Relaxed structures: Fm-3m Cu(111) on Fm-3m MnO(100)

10 cells of Cu(111) on 3 of MnO(100), with [2-31] along [01-3]; the film is strained by +4.8% and +0.4% in the plane and −1.6% along its normal. The learned potential PET-MAD placed the film on the substrate, for up to three pairs of terminations. DFT then relaxed up to 6 Å on each side of the interface, with the rest of the substrate held and the rest of the film rigid, and the same atoms of each slab alone.

The interface (Cu60Mn54O54), relaxed in r2SCAN+rVV10:
168
Lattice="3.1412 6.158 0 -6.2823 6.158 0 0 0 43.2" pbc="T T F"
Mn 0 2.577 6.592
O -1.571 4.116 6.592
O 1.571 4.116 6.592
Mn -3.141 5.656 6.592
Mn 0 5.656 6.592
O -4.712 7.195 6.592
O -1.571 7.195 6.592
O 1.571 7.195 6.592
Mn -3.141 8.735 6.592
Mn 0 8.735 6.592
O -1.571 10.274 6.592
Mn -3.141 11.813 6.592
O 0 2.639 8.79
Mn -1.571 4.179 8.79
Mn 1.571 4.179 8.79
O -3.141 5.718 8.79
O 0 5.718 8.79
Mn -4.712 7.258 8.79
Mn -1.571 7.258 8.79
Mn 1.571 7.258 8.79
O -3.141 8.797 8.79
O 0 8.797 8.79
Mn -1.571 10.337 8.79
O -3.141 11.876 8.79
Mn 0 2.702 10.988
O -1.571 4.242 10.988
O 1.571 4.242 10.988
Mn -3.141 5.781 10.988
Mn 0 5.781 10.988
O -4.712 7.321 10.988
O -1.571 7.321 10.988
O 1.571 7.321 10.988
Mn -3.141 8.86 10.988
Mn 0 8.86 10.988
O -1.571 10.4 10.988
Mn -3.141 11.939 10.988
O 0 2.765 13.187
Mn -1.571 4.304 13.187
Mn 1.571 4.304 13.187
O -3.141 5.844 13.187
O 0 5.844 13.187
Mn -4.712 7.383 13.187
Mn -1.571 7.383 13.187
Mn 1.571 7.383 13.187
O -3.141 8.923 13.187
O 0 8.923 13.187
Mn -1.571 10.462 13.187
O -3.141 12.002 13.187
Mn 0 2.828 15.385
O -1.571 4.367 15.385
O 1.571 4.367 15.385
Mn -3.141 5.907 15.385
Mn 0 5.907 15.385
O -4.712 7.446 15.385
O -1.571 7.446 15.385
O 1.571 7.446 15.385
Mn -3.141 8.986 15.385
Mn 0 8.986 15.385
O -1.571 10.525 15.385
Mn -3.141 12.065 15.385
O 0 2.891 17.584
Mn -1.571 4.43 17.584
Mn 1.571 4.43 17.584
O -3.141 5.97 17.584
O 0 5.97 17.584
Mn -4.712 7.509 17.584
Mn -1.571 7.509 17.584
Mn 1.571 7.509 17.584
O -3.141 9.049 17.584
O 0 9.049 17.584
Mn -1.571 10.588 17.584
O -3.141 12.127 17.584
Mn -0.003 2.95 19.791
O -1.571 4.493 19.784
O 1.57 4.493 19.787
Mn -3.144 6.029 19.791
Mn 0 6.031 19.79
O -4.712 7.572 19.784
O -1.571 7.572 19.787
O 1.569 7.57 19.784
Mn -3.141 9.11 19.79
Mn 0.001 9.112 19.791
O -1.572 10.649 19.784
Mn -3.14 12.191 19.791
O -0.008 3.01 21.98
Mn -1.57 4.562 21.987
Mn 1.57 4.563 21.968
O -3.149 6.089 21.98
O -0.001 6.095 21.982
Mn -4.712 7.641 21.987
Mn -1.572 7.642 21.968
Mn 1.57 7.638 21.988
O -3.143 9.174 21.982
O 0.004 9.177 21.983
Mn -1.571 10.717 21.988
O -3.137 12.256 21.983
O 1.568 4.607 24.046
O -1.573 7.686 24.046
O -1.559 1.542 24.125
O -4.7 4.621 24.125
O -1.588 4.595 24.115
O -4.729 7.674 24.116
Mn 0.008 3.106 24.205
Mn -3.133 6.184 24.205
Mn -0.005 6.17 24.219
Mn 3.13 6.158 24.206
Mn -3.146 9.249 24.22
Mn -0.011 9.237 24.206
Cu -1.309 1.774 26.429
Cu -1.863 4.305 26.444
Cu -4.45 4.853 26.43
Cu -5.003 7.384 26.443
Cu 0.642 3.668 26.68
Cu 2.477 5.47 26.667
Cu -2.499 6.747 26.68
Cu -0.664 8.549 26.667
Cu -0.007 6.104 26.767
Cu -3.148 9.183 26.767
Cu -0.167 0.799 28.534
Cu -0.845 3.216 28.544
Cu -3.308 3.878 28.535
Cu -3.986 6.296 28.544
Cu -1.454 5.654 28.642
Cu 0.491 7.558 28.63
Cu -4.595 8.734 28.642
Cu -2.651 10.637 28.631
Cu 1.102 5.054 28.682
Cu -2.039 8.133 28.682
Cu 0.273 2.183 30.609
Cu -2.22 2.819 30.608
Cu -0.338 4.625 30.623
Cu -2.868 5.263 30.609
Cu -5.362 5.898 30.608
Cu 1.575 6.501 30.619
Cu -0.938 7.093 30.631
Cu -3.48 7.705 30.623
Cu -1.566 9.58 30.62
Cu -4.08 10.172 30.631
Cu -1.125 1.758 32.633
Cu 0.759 3.605 32.633
Cu -1.754 4.221 32.633
Cu -4.266 4.837 32.633
Cu 2.644 5.453 32.633
Cu 0.131 6.068 32.633
Cu -2.382 6.684 32.633
Cu -4.895 7.3 32.633
Cu -0.497 8.532 32.633
Cu -3.01 9.148 32.633
Cu -0.041 0.715 34.632
Cu -0.67 3.178 34.632
Cu -3.183 3.794 34.632
Cu 1.215 5.025 34.632
Cu -1.298 5.641 34.632
Cu -3.811 6.257 34.632
Cu 0.587 7.489 34.632
Cu -1.926 8.104 34.632
Cu -4.439 8.72 34.632
Cu -2.554 10.568 34.632
Cu 0.413 2.14 36.615
Cu -2.1 2.756 36.615
Cu -0.215 4.603 36.615
Cu -2.728 5.219 36.615
Cu -5.241 5.835 36.615
Cu 1.67 6.451 36.615
Cu -0.843 7.067 36.615
Cu -3.356 7.683 36.615
Cu -1.471 9.53 36.615
Cu -3.984 10.146 36.615

The strained slab of Fm-3m Cu(111) alone (Cu60), relaxed in r2SCAN+rVV10:
60
Lattice="3.1412 6.158 0 -6.2823 6.158 0 0 0 23.04" pbc="T T F"
Cu -1.271 1.81 6.539
Cu 0.618 3.659 6.537
Cu -1.897 4.275 6.538
Cu -4.411 4.891 6.54
Cu 2.498 5.506 6.54
Cu -0.015 6.122 6.54
Cu -2.525 6.737 6.539
Cu -5.04 7.354 6.54
Cu -0.639 8.586 6.538
Cu -3.15 9.201 6.539
Cu -0.174 0.767 8.525
Cu -0.803 3.229 8.523
Cu -3.312 3.846 8.525
Cu 1.08 5.077 8.526
Cu -1.435 5.692 8.526
Cu -3.948 6.308 8.524
Cu 0.452 7.539 8.527
Cu -2.057 8.155 8.525
Cu -4.571 8.772 8.524
Cu -2.688 10.616 8.526
Cu 0.291 2.183 10.523
Cu -2.219 2.797 10.523
Cu -0.339 4.644 10.523
Cu -2.852 5.261 10.524
Cu -5.364 5.875 10.523
Cu 1.548 6.491 10.523
Cu -0.966 7.107 10.524
Cu -3.478 7.723 10.522
Cu -1.593 9.572 10.524
Cu -4.107 10.187 10.523
Cu -1.127 1.75 12.521
Cu 0.757 3.598 12.521
Cu -1.755 4.214 12.521
Cu -4.268 4.83 12.521
Cu 2.642 5.445 12.521
Cu 0.129 6.061 12.521
Cu -2.384 6.677 12.521
Cu -4.897 7.293 12.521
Cu -0.499 8.524 12.521
Cu -3.012 9.14 12.521
Cu -0.043 0.707 14.52
Cu -0.671 3.171 14.52
Cu -3.184 3.786 14.52
Cu 1.213 5.018 14.52
Cu -1.3 5.634 14.52
Cu -3.813 6.25 14.52
Cu 0.585 7.481 14.52
Cu -1.928 8.097 14.52
Cu -4.441 8.713 14.52
Cu -2.556 10.56 14.52
Cu 0.412 2.133 16.503
Cu -2.101 2.749 16.503
Cu -0.217 4.596 16.503
Cu -2.73 5.212 16.503
Cu -5.242 5.828 16.503
Cu 1.668 6.443 16.503
Cu -0.845 7.059 16.503
Cu -3.358 7.675 16.503
Cu -1.473 9.522 16.503
Cu -3.986 10.138 16.503
